Relaxed structures: P4mm PbTiO3(100) on I41/amd ZrSiO4(100)

5 cells of PbTiO3(100) on 2 of ZrSiO4(100), with [012] along [01-1]; the film is strained by +2.3% and −3.9% in the plane and +1.3% along its normal. The learned potential PET-MAD placed the film on the substrate, for up to three pairs of terminations. DFT then relaxed up to 6 Å on each side of the interface, with the rest of the substrate held and the rest of the film rigid, and the same atoms of each slab alone.

The interface (171 O, 25 Pb, 24 Si, 25 Ti and 24 Zr atoms), relaxed in r2SCAN+rVV10:
269
Lattice="5.9897 6.6055 0 -5.9897 6.6055 0 0 0 51.2" pbc="T T F"
O -1.24 3.301 6.535
O -0.259 6.604 6.534
O 5.731 6.604 6.534
O -1.24 9.906 6.535
O 1.107 2.111 7.578
Si -0.032 3.301 7.593
O 1.106 4.492 7.577
O -2.604 5.413 7.577
O 3.385 5.413 7.577
Si -1.465 6.603 7.593
Si 4.524 6.603 7.593
O -2.603 7.793 7.579
O 3.387 7.793 7.579
O 1.107 8.716 7.578
Si -0.032 9.906 7.593
O 1.106 11.097 7.577
Zr -2.924 3.301 7.755
Zr -4.564 6.603 7.753
Zr 1.425 6.603 7.753
Zr -2.924 9.906 7.755
O -1.009 3.302 8.941
O -0.487 6.604 8.941
O 5.503 6.604 8.941
O -1.009 9.907 8.941
O 2.592 3.302 9.791
O -4.091 6.604 9.791
O 1.899 6.604 9.791
O 2.592 9.908 9.791
O 0.436 2.082 11.012
Zr -1.477 3.303 11.004
Si 1.505 3.302 11.008
O 0.436 4.522 11.012
O -1.933 5.385 11.013
O 4.056 5.385 11.013
Si -3.003 6.604 11.007
Zr -0.019 6.605 11.004
Si 2.987 6.604 11.007
Zr 5.97 6.605 11.004
O -1.935 7.826 11.011
O 4.055 7.825 11.011
O 0.436 8.687 11.012
Zr -1.478 9.908 11.004
Si 1.505 9.907 11.008
O 0.436 11.127 11.012
O 2.571 3.303 12.226
O -4.068 6.606 12.226
O 1.922 6.606 12.226
O 2.57 9.908 12.226
O -1.073 3.303 13.093
O -0.424 6.606 13.093
O 5.565 6.606 13.093
O -1.073 9.908 13.093
O 1.073 2.085 14.311
Zr -2.995 3.303 14.311
Si 0 3.303 14.311
Zr 2.995 3.303 14.311
O 1.073 4.521 14.311
O -2.57 5.387 14.311
O 3.419 5.387 14.311
Zr -4.492 6.606 14.311
Si -1.497 6.606 14.311
Zr 1.497 6.606 14.311
Si 4.492 6.606 14.311
O -2.571 7.824 14.311
O 3.419 7.824 14.311
O 1.073 8.69 14.311
Si 0 9.908 14.311
O 1.073 11.126 14.311
O -1.073 3.303 15.529
O -0.424 6.606 15.529
O 5.565 6.606 15.529
O -1.073 9.908 15.529
O 2.571 3.303 16.395
O -4.068 6.606 16.395
O 1.922 6.606 16.395
O 2.57 9.908 16.395
Zr 0 0 17.614
O 0.424 2.085 17.614
Zr -1.497 3.303 17.614
Si 1.497 3.303 17.614
O 0.424 4.521 17.614
O -1.922 5.387 17.614
O 4.068 5.387 17.614
Si -2.995 6.606 17.614
Zr 0 6.606 17.614
Si 2.995 6.606 17.614
O -1.922 7.824 17.614
O 4.068 7.824 17.614
O 0.424 8.69 17.614
Zr -1.497 9.908 17.614
Si 1.497 9.908 17.614
O 0.424 11.126 17.614
O 2.571 3.303 18.832
O -4.068 6.606 18.832
O 1.922 6.606 18.832
O 2.57 9.908 18.832
O -1.073 3.303 19.698
O -0.424 6.606 19.698
O 5.565 6.606 19.698
O -1.073 9.908 19.698
O 1.072 2.086 20.879
Si -0.006 3.296 20.922
O 1.056 4.527 20.931
O -2.555 5.379 20.929
O 3.439 5.381 20.929
Zr -4.487 6.611 20.913
Si -1.496 6.612 20.924
Zr 1.495 6.61 20.901
Si 4.511 6.606 20.933
O -2.569 7.825 20.865
O 3.428 7.818 20.906
O 1.069 8.69 20.9
Zr -2.993 9.903 20.883
Si -0.008 9.904 20.926
Zr 2.997 9.901 20.911
O 1.058 11.128 20.933
O -1.09 9.867 22.147
O -1.06 3.247 22.159
O 5.593 6.626 22.151
O -0.459 6.673 22.175
O 2.543 3.197 22.934
O 1.951 6.609 22.937
O -3.987 6.705 22.968
O 2.528 9.904 22.967
O 0.387 4.524 24.13
Si 3.042 6.599 24.129
Si 1.513 3.357 24.172
O -1.876 5.4 24.22
O 4.116 5.392 24.203
O 4.082 7.831 24.215
O 0.393 8.668 24.221
Zr -1.585 9.907 24.229
Si 1.447 9.899 24.174
O 0.33 11.071 24.25
Zr -1.507 3.289 24.267
Zr -5.912 6.598 24.29
Si -3.025 6.55 24.271
Zr 0.005 6.602 24.274
O 0.466 2.131 24.495
O -1.98 7.792 24.622
O 2.585 3.511 25.331
O 1.919 6.517 25.288
O 2.576 9.99 25.335
O -4.159 6.377 25.36
O -1.157 3.145 26.437
O 5.588 6.542 26.394
O -0.221 6.947 26.521
O -1.2 9.711 26.553
Ti 0.619 2.853 27.033
Ti -1.838 7.977 27.02
Ti -3.154 3.998 27.142
Ti 1.683 6.612 27.172
O -3.685 8.339 27.174
Ti -0.888 11.629 27.16
O 0.975 4.521 27.327
O -2.489 5.675 27.314
O 3.35 5.633 27.352
O 2.231 8.291 27.402
O 1.087 10.993 27.36
Pb -4.322 6.659 28.63
O 0.297 2.391 28.837
O -1.652 7.817 28.85
O -2.889 3.591 29.032
Pb -0.775 5.337 28.986
Pb 4.038 7.965 28.982
O -0.765 11.582 29.041
Pb 2.784 4.08 29.107
O 1.503 6.365 29.111
Pb 0.582 9.312 29.057
O -3.755 8.252 30.848
O -2.53 5.674 30.912
O 2.263 8.32 30.939
O 1.062 10.909 30.941
O -0.152 0.382 30.98
Ti 0.478 2.58 30.956
O -1.351 2.95 31.034
Ti -3.067 3.978 30.974
O 1.041 4.27 30.954
O 3.413 5.633 30.96
Ti 1.668 6.636 30.987
Ti -1.899 7.938 30.97
O -1.351 9.617 31.019
Ti -0.687 11.91 30.97
O -0.186 6.98 31.055
O 0.464 2.314 32.926
O -3.13 3.635 32.926
Pb 2.877 4.15 32.927
Pb -0.717 5.471 32.927
O 1.662 6.277 32.926
Pb -4.311 6.792 32.927
O -1.932 7.598 32.926
Pb 4.075 8.114 32.927
Pb 0.481 9.435 32.927
O -0.734 11.561 32.926
O -0.142 0.351 34.899
Ti 0.5 2.65 34.899
O -1.371 2.958 34.898
Ti -3.094 3.971 34.899
O 1.056 4.314 34.899
O -2.538 5.635 34.899
O 3.421 5.6 34.898
Ti 1.697 6.613 34.899
O -0.173 6.922 34.898
Ti -1.896 7.934 34.899
O -3.767 8.243 34.898
O 2.254 8.277 34.899
O -1.34 9.599 34.899
O 1.025 10.885 34.898
Ti -0.698 11.897 34.899
O 0.464 2.314 36.871
O -3.13 3.635 36.871
Pb 2.877 4.15 36.873
Pb -0.717 5.471 36.873
O 1.662 6.277 36.871
Pb -4.311 6.792 36.873
O -1.932 7.598 36.871
Pb 4.075 8.114 36.873
Pb 0.481 9.435 36.873
O -0.734 11.561 36.871
O -0.142 0.351 38.844
Ti 0.5 2.65 38.844
O -1.371 2.958 38.843
Ti -3.094 3.971 38.844
O 1.056 4.314 38.844
O -2.538 5.635 38.844
O 3.421 5.6 38.843
Ti 1.697 6.613 38.844
O -0.173 6.922 38.843
Ti -1.896 7.934 38.844
O -3.767 8.243 38.843
O 2.254 8.277 38.844
O -1.34 9.599 38.844
O 1.025 10.885 38.843
Ti -0.698 11.897 38.844
O 0.465 2.314 40.797
O -3.128 3.635 40.797
Pb 2.865 4.154 40.783
Pb -0.729 5.475 40.783
O 1.663 6.277 40.797
Pb -4.323 6.796 40.783
O -1.931 7.598 40.797
Pb 4.063 8.117 40.783
Pb 0.469 9.438 40.783
O -0.733 11.562 40.797
O -0.113 0.37 42.82
Ti 0.506 2.654 42.814
O -1.377 2.94 42.782
Ti -3.088 3.975 42.814
O 1.085 4.333 42.82
O 3.415 5.583 42.782
O -2.509 5.655 42.82
Ti 1.704 6.617 42.814
O -0.179 6.904 42.782
Ti -1.89 7.938 42.814
O -3.773 8.225 42.782
O 2.283 8.297 42.82
O -1.311 9.618 42.82
O 1.019 10.867 42.782
Ti -0.692 11.901 42.814
O 0.444 2.313 44.676
O -3.15 3.635 44.676
Pb 2.844 4.328 44.688
Pb -0.75 5.649 44.688
O 1.642 6.277 44.676
Pb -4.344 6.97 44.688
O -1.952 7.598 44.676
Pb 4.042 8.291 44.688
Pb 0.448 9.612 44.688
O -0.754 11.561 44.676

The strained slab of P4mm PbTiO3(100) alone (75 O, 25 Pb and 25 Ti atoms), relaxed in r2SCAN+rVV10:
125
Lattice="5.9897 6.6055 0 -5.9897 6.6055 0 0 0 32" pbc="T T F"
O -1.353 2.994 7.146
O 3.447 5.623 7.141
O 1.045 10.915 7.141
O -0.145 6.944 7.155
O -3.746 8.274 7.155
O -0.137 0.345 7.308
O 1.06 4.288 7.316
O -2.532 5.622 7.308
O 2.257 8.264 7.315
O -1.337 9.568 7.317
Ti 0.491 2.613 7.368
Ti -3.09 3.949 7.364
Ti 1.704 6.588 7.366
Ti -1.905 7.892 7.369
Ti -0.688 11.885 7.361
Pb 2.876 4.034 9.023
Pb 0.473 9.326 9.036
Pb -0.717 5.36 9.054
Pb -4.321 6.69 9.096
Pb 4.061 8.015 9.093
O 0.476 2.348 9.193
O -3.11 3.678 9.188
O 1.689 6.31 9.188
O -1.914 7.626 9.193
O -0.711 11.604 9.184
O -0.135 0.348 11.159
Ti 0.504 2.65 11.194
O -1.356 2.97 11.161
Ti -3.098 3.967 11.192
O 1.061 4.323 11.165
O -2.533 5.64 11.164
O 3.436 5.612 11.166
Ti 1.696 6.601 11.189
O -0.158 6.934 11.163
Ti -1.892 7.93 11.192
O -3.752 8.256 11.161
O 2.266 8.274 11.159
O -1.331 9.602 11.162
O 1.04 10.898 11.164
Ti -0.704 11.885 11.189
O 0.469 2.306 13.125
O -3.124 3.628 13.125
Pb 2.882 4.143 13.126
Pb -0.711 5.464 13.126
O 1.667 6.27 13.125
Pb -4.305 6.785 13.126
O -1.927 7.591 13.125
Pb 4.08 8.106 13.126
Pb 0.487 9.427 13.126
O -0.729 11.554 13.125
O -0.137 0.344 15.098
Ti 0.505 2.642 15.098
O -1.365 2.951 15.096
Ti -3.089 3.963 15.098
O 1.061 4.307 15.098
O -2.532 5.628 15.098
O 3.426 5.593 15.096
Ti 1.703 6.606 15.098
O -0.167 6.914 15.096
Ti -1.891 7.927 15.098
O -3.761 8.235 15.096
O 2.259 8.27 15.098
O -1.334 9.591 15.098
O 1.03 10.877 15.096
Ti -0.693 11.89 15.098
O 0.469 2.306 17.07
O -3.124 3.628 17.07
Pb 2.882 4.143 17.072
Pb -0.711 5.464 17.072
O 1.667 6.27 17.07
Pb -4.305 6.785 17.072
O -1.927 7.591 17.07
Pb 4.08 8.106 17.072
Pb 0.487 9.427 17.072
O -0.729 11.554 17.07
O -0.137 0.344 19.043
Ti 0.505 2.642 19.043
O -1.365 2.951 19.042
Ti -3.089 3.963 19.043
O 1.061 4.307 19.043
O -2.532 5.628 19.043
O 3.426 5.593 19.042
Ti 1.703 6.606 19.043
O -0.167 6.914 19.042
Ti -1.891 7.927 19.043
O -3.761 8.235 19.042
O 2.259 8.27 19.043
O -1.334 9.591 19.043
O 1.03 10.877 19.042
Ti -0.693 11.89 19.043
O 0.471 2.307 20.996
O -3.123 3.628 20.996
Pb 2.87 4.147 20.982
Pb -0.723 5.468 20.982
O 1.669 6.27 20.996
Pb -4.317 6.789 20.982
O -1.925 7.591 20.996
Pb 4.069 8.11 20.982
Pb 0.475 9.431 20.982
O -0.727 11.554 20.996
O -0.107 0.363 23.018
Ti 0.511 2.646 23.013
O -1.371 2.933 22.981
Ti -3.083 3.967 23.013
O 1.091 4.326 23.018
O -2.503 5.647 23.018
O 3.42 5.575 22.981
Ti 1.709 6.61 23.013
O -0.174 6.896 22.981
Ti -1.885 7.931 23.013
O -3.767 8.217 22.981
O 2.289 8.289 23.018
O -1.305 9.611 23.018
O 1.024 10.86 22.981
Ti -0.687 11.894 23.013
O 0.449 2.306 24.875
O -3.144 3.627 24.875
Pb 2.849 4.32 24.887
Pb -0.744 5.641 24.887
O 1.647 6.269 24.875
Pb -4.338 6.962 24.887
O -1.946 7.59 24.875
Pb 4.047 8.284 24.887
Pb 0.453 9.605 24.887
O -0.748 11.554 24.875

The interface (171 O, 25 Pb, 24 Si, 25 Ti and 24 Zr atoms), relaxed in r2SCAN+rVV10:
269
Lattice="5.9897 6.6055 0 -5.9897 6.6055 0 0 0 53.76" pbc="T T F"
O -1.24 3.301 7.42
O -0.259 6.604 7.418
O 5.731 6.604 7.418
O -1.24 9.906 7.42
O 1.107 2.111 8.463
Si -0.032 3.301 8.478
O 1.106 4.492 8.462
O -2.604 5.413 8.461
O 3.385 5.413 8.461
Si -1.465 6.603 8.478
Si 4.524 6.603 8.478
O -2.603 7.793 8.464
O 3.387 7.793 8.464
O 1.107 8.716 8.463
Si -0.032 9.906 8.478
O 1.106 11.097 8.462
Zr -2.924 3.301 8.639
Zr -4.564 6.603 8.638
Zr 1.425 6.603 8.638
Zr -2.924 9.906 8.639
O -1.009 3.302 9.826
O -0.487 6.604 9.825
O 5.503 6.604 9.825
O -1.009 9.907 9.826
O 2.592 3.302 10.676
O -4.091 6.604 10.676
O 1.899 6.604 10.676
O 2.592 9.908 10.676
O 0.436 2.082 11.897
Zr -1.477 3.303 11.889
Si 1.505 3.302 11.893
O 0.436 4.522 11.897
O -1.933 5.385 11.897
O 4.056 5.385 11.897
Si -3.003 6.604 11.892
Zr -0.019 6.605 11.889
Si 2.987 6.604 11.892
Zr 5.97 6.605 11.889
O -1.935 7.826 11.896
O 4.055 7.825 11.896
O 0.436 8.687 11.897
Zr -1.478 9.908 11.889
Si 1.505 9.907 11.893
O 0.436 11.127 11.897
O 2.571 3.303 13.111
O -4.068 6.606 13.111
O 1.922 6.606 13.111
O 2.57 9.908 13.111
O -1.073 3.303 13.977
O -0.424 6.606 13.977
O 5.565 6.606 13.977
O -1.073 9.908 13.977
O 1.073 2.085 15.196
Zr -2.995 3.303 15.196
Si 0 3.303 15.196
Zr 2.995 3.303 15.196
O 1.073 4.521 15.196
O -2.57 5.387 15.196
O 3.419 5.387 15.196
Zr -4.492 6.606 15.196
Si -1.497 6.606 15.196
Zr 1.497 6.606 15.196
Si 4.492 6.606 15.196
O -2.571 7.824 15.196
O 3.419 7.824 15.196
O 1.073 8.69 15.196
Si 0 9.908 15.196
O 1.073 11.126 15.196
O -1.073 3.303 16.414
O -0.424 6.606 16.414
O 5.565 6.606 16.414
O -1.073 9.908 16.414
O 2.571 3.303 17.28
O -4.068 6.606 17.28
O 1.922 6.606 17.28
O 2.57 9.908 17.28
Zr 0 0 18.498
O 0.424 2.085 18.498
Zr -1.497 3.303 18.498
Si 1.497 3.303 18.498
O 0.424 4.521 18.498
O -1.922 5.387 18.498
O 4.068 5.387 18.498
Si -2.995 6.606 18.498
Zr 0 6.606 18.498
Si 2.995 6.606 18.498
O -1.922 7.824 18.498
O 4.068 7.824 18.498
O 0.424 8.69 18.498
Zr -1.497 9.908 18.498
Si 1.497 9.908 18.498
O 0.424 11.126 18.498
O 2.571 3.303 19.716
O -4.068 6.606 19.716
O 1.922 6.606 19.716
O 2.57 9.908 19.716
O -1.073 3.303 20.583
O -0.424 6.606 20.583
O 5.565 6.606 20.583
O -1.073 9.908 20.583
O 1.064 2.083 21.799
Si -0.006 3.302 21.8
Zr 2.983 3.304 21.805
O 1.061 4.525 21.802
O -2.56 5.385 21.807
O 3.437 5.384 21.803
Zr -4.477 6.606 21.812
Si -1.492 6.607 21.801
Zr 1.513 6.609 21.79
Si 4.505 6.607 21.81
O -2.561 7.827 21.798
O 3.433 7.825 21.791
O 1.061 8.689 21.787
Si -0.01 9.908 21.809
Zr 2.977 9.905 21.795
O 1.058 11.131 21.804
O -1.097 3.292 23.013
O -0.405 6.621 23.017
O 5.586 6.615 23.036
O -1.085 9.898 23.04
O 1.982 6.619 23.836
O 2.503 9.89 23.85
O 2.526 3.301 23.864
O -4.018 6.622 23.884
Zr -1.559 3.304 25.052
O 0.378 4.495 25.148
Zr -5.94 6.623 25.109
Zr 0.054 6.594 25.056
Zr -1.535 9.904 25.11
O 0.4 2.116 25.227
Si 1.515 3.32 25.165
O -1.878 5.414 25.165
O 4.11 5.416 25.195
Si -3.012 6.595 25.198
Si 2.973 6.601 25.15
O -1.892 7.798 25.247
O 4.091 7.801 25.205
O 0.402 8.71 25.23
Si 1.525 9.907 25.181
O 0.392 11.1 25.219
O 1.784 6.547 26.228
O 2.723 9.962 26.246
O 2.701 3.335 26.254
O -4.202 6.573 26.282
O -0.162 0.234 28.423
O -1.254 9.517 28.419
Pb 1.211 11.514 28.432
O 1.066 4.163 28.548
O -2.443 5.507 28.53
Pb 3.337 6.095 28.55
Pb -0.085 7.55 28.527
Pb -3.683 8.78 28.492
Pb -1.322 3.52 28.588
O 2.252 8.117 28.578
Ti -0.089 0.541 30.303
O -1.833 7.545 30.349
O 0.453 2.244 30.385
O 2.875 3.499 30.408
O -3.037 3.561 30.354
Ti 1.127 4.486 30.39
Ti -2.44 5.868 30.4
O -4.321 6.175 30.372
O 1.696 6.19 30.401
O 4.04 7.446 30.432
Ti 2.345 8.48 30.41
O 0.456 8.798 30.413
Ti -1.242 9.84 30.357
O -0.687 11.52 30.381
O -0.744 4.808 30.45
O -0.088 0.219 32.388
Pb -1.281 3.357 32.422
O 1.107 4.159 32.403
O -2.496 5.531 32.386
Pb 3.521 6.009 32.412
Pb -0.093 7.351 32.412
O 2.293 8.153 32.4
Pb -3.688 8.658 32.401
O -1.284 9.491 32.378
Pb 1.092 11.332 32.398
Ti -0.063 0.557 34.347
O 0.493 2.222 34.348
O -3.1 3.543 34.348
O 2.858 3.508 34.346
Ti 1.135 4.521 34.347
O -0.736 4.829 34.346
Ti -2.459 5.842 34.347
O -4.329 6.15 34.346
O 1.691 6.185 34.348
O -1.902 7.506 34.348
O 4.056 7.471 34.346
Ti 2.333 8.484 34.347
O 0.462 8.792 34.346
Ti -1.261 9.805 34.347
O -0.704 11.469 34.348
O -0.099 0.221 36.32
Pb -1.279 3.379 36.321
O 1.099 4.184 36.32
O -2.495 5.506 36.32
Pb 3.512 6.021 36.321
Pb -0.081 7.342 36.321
O 2.297 8.148 36.32
Pb -3.675 8.663 36.321
O -1.297 9.469 36.32
Pb 1.117 11.305 36.321
Ti -0.063 0.557 38.293
O 0.493 2.222 38.293
O -3.1 3.543 38.293
O 2.858 3.508 38.291
Ti 1.135 4.521 38.293
O -0.736 4.829 38.291
Ti -2.459 5.842 38.293
O -4.329 6.15 38.291
O 1.691 6.185 38.293
O -1.902 7.506 38.293
O 4.056 7.471 38.291
Ti 2.333 8.484 38.293
O 0.462 8.792 38.291
Ti -1.261 9.805 38.293
O -0.704 11.469 38.293
O -0.099 0.221 40.265
Pb -1.279 3.379 40.267
O 1.099 4.184 40.265
O -2.495 5.506 40.265
Pb 3.512 6.021 40.267
Pb -0.081 7.342 40.267
O 2.297 8.148 40.265
Pb -3.675 8.663 40.267
O -1.297 9.469 40.265
Pb 1.117 11.305 40.267
Ti -0.067 0.556 42.2
O 0.494 2.228 42.222
O -3.099 3.549 42.222
O 2.868 3.523 42.223
Ti 1.131 4.519 42.2
O -0.726 4.844 42.223
Ti -2.463 5.84 42.2
O -4.32 6.165 42.223
O 1.692 6.191 42.222
O -1.902 7.512 42.222
O 4.066 7.486 42.223
Ti 2.329 8.482 42.2
O 0.472 8.807 42.223
Ti -1.265 9.803 42.2
O -0.704 11.476 42.222
O -0.086 0.262 44.195
O 1.112 4.225 44.195
O -2.482 5.547 44.195
O 2.31 8.189 44.195
O -1.284 9.51 44.195
Pb -1.296 3.291 44.324
Pb 3.495 5.933 44.324
Pb -0.098 7.254 44.324
Pb -3.692 8.576 44.324
Pb 1.1 11.218 44.324
Ti -0.071 0.55 46.021
Ti 1.127 4.513 46.021
Ti -2.467 5.834 46.021
Ti 2.325 8.476 46.021
Ti -1.269 9.797 46.021
O 0.496 2.222 46.077
O -3.098 3.543 46.077
O 1.694 6.186 46.077
O -1.9 7.507 46.077
O -0.702 11.47 46.077
O 2.88 3.561 46.25
O -0.714 4.882 46.25
O -4.308 6.203 46.25
O 4.078 7.524 46.25
O 0.484 8.845 46.25

The strained slab of P4mm PbTiO3(100) alone (75 O, 25 Pb and 25 Ti atoms), relaxed in r2SCAN+rVV10:
125
Lattice="5.9897 6.6055 0 -5.9897 6.6055 0 0 0 32" pbc="T T F"
O -0.105 0.222 7.137
Pb -1.326 3.546 7.13
O 1.093 4.185 7.137
O -2.503 5.506 7.137
Pb 3.466 6.188 7.13
Pb -0.128 7.509 7.13
O 2.29 8.149 7.137
Pb -3.721 8.829 7.13
O -1.304 9.47 7.137
Pb 1.07 11.472 7.13
Ti -0.059 0.549 8.998
O 0.529 2.237 8.991
O 2.857 3.483 9.035
O -3.065 3.558 8.99
Ti 1.139 4.512 8.998
O -0.737 4.804 9.036
Ti -2.455 5.834 8.999
O -4.33 6.125 9.035
O 1.727 6.2 8.991
O 4.055 7.447 9.035
O -1.867 7.521 8.991
Ti 2.337 8.476 8.999
O 0.461 8.767 9.036
Ti -1.257 9.797 8.998
O -0.669 11.484 8.991
O -0.09 0.216 11.016
Pb -1.289 3.369 11.033
O 1.107 4.179 11.016
O -2.485 5.5 11.016
Pb 3.503 6.012 11.033
Pb -0.091 7.333 11.034
O 2.306 8.142 11.016
Pb -3.685 8.654 11.033
O -1.288 9.463 11.016
Pb 1.107 11.296 11.033
Ti -0.06 0.548 12.97
O 0.496 2.212 12.971
O -3.098 3.533 12.971
O 2.861 3.499 12.969
Ti 1.138 4.511 12.97
O -0.733 4.82 12.969
Ti -2.456 5.832 12.97
O -4.327 6.141 12.969
O 1.694 6.176 12.971
O -1.9 7.497 12.971
O 4.059 7.462 12.969
Ti 2.336 8.474 12.97
O 0.465 8.783 12.969
Ti -1.258 9.796 12.97
O -0.702 11.46 12.971
O -0.096 0.212 14.943
Pb -1.276 3.369 14.944
O 1.102 4.175 14.943
O -2.492 5.496 14.943
Pb 3.515 6.012 14.944
Pb -0.079 7.333 14.944
O 2.3 8.138 14.943
Pb -3.672 8.654 14.944
O -1.294 9.46 14.943
Pb 1.119 11.296 14.944
Ti -0.06 0.548 16.916
O 0.496 2.212 16.916
O -3.098 3.533 16.916
O 2.861 3.499 16.914
Ti 1.138 4.511 16.916
O -0.733 4.82 16.914
Ti -2.456 5.832 16.916
O -4.327 6.141 16.914
O 1.694 6.176 16.916
O -1.9 7.497 16.916
O 4.059 7.462 16.914
Ti 2.336 8.474 16.916
O 0.465 8.783 16.914
Ti -1.258 9.796 16.916
O -0.702 11.46 16.916
O -0.096 0.212 18.888
Pb -1.276 3.369 18.89
O 1.102 4.175 18.888
O -2.492 5.496 18.888
Pb 3.515 6.012 18.89
Pb -0.079 7.333 18.89
O 2.3 8.138 18.888
Pb -3.672 8.654 18.89
O -1.294 9.46 18.888
Pb 1.119 11.296 18.89
Ti -0.064 0.546 20.823
O 0.497 2.219 20.845
O -3.097 3.54 20.845
O 2.871 3.514 20.846
Ti 1.134 4.51 20.823
O -0.723 4.835 20.846
Ti -2.46 5.831 20.823
O -4.317 6.156 20.846
O 1.695 6.182 20.845
O -1.899 7.503 20.845
O 4.069 7.477 20.846
Ti 2.332 8.473 20.823
O 0.475 8.798 20.846
Ti -1.262 9.794 20.823
O -0.701 11.466 20.845
O -0.083 0.253 22.818
O 1.115 4.216 22.818
O -2.479 5.537 22.818
O 2.313 8.179 22.818
O -1.281 9.5 22.818
Pb -1.294 3.282 22.948
Pb 3.498 5.924 22.948
Pb -0.096 7.245 22.948
Pb -3.689 8.566 22.948
Pb 1.102 11.208 22.948
Ti -0.068 0.54 24.644
Ti 1.13 4.503 24.644
Ti -2.464 5.825 24.644
Ti 2.327 8.467 24.644
Ti -1.266 9.788 24.644
O 0.499 2.213 24.7
O -3.095 3.534 24.7
O 1.697 6.176 24.7
O -1.897 7.497 24.7
O -0.699 11.46 24.7
O 2.883 3.552 24.873
O -0.711 4.873 24.873
O -4.305 6.194 24.873
O 4.081 7.515 24.873
O 0.487 8.836 24.873
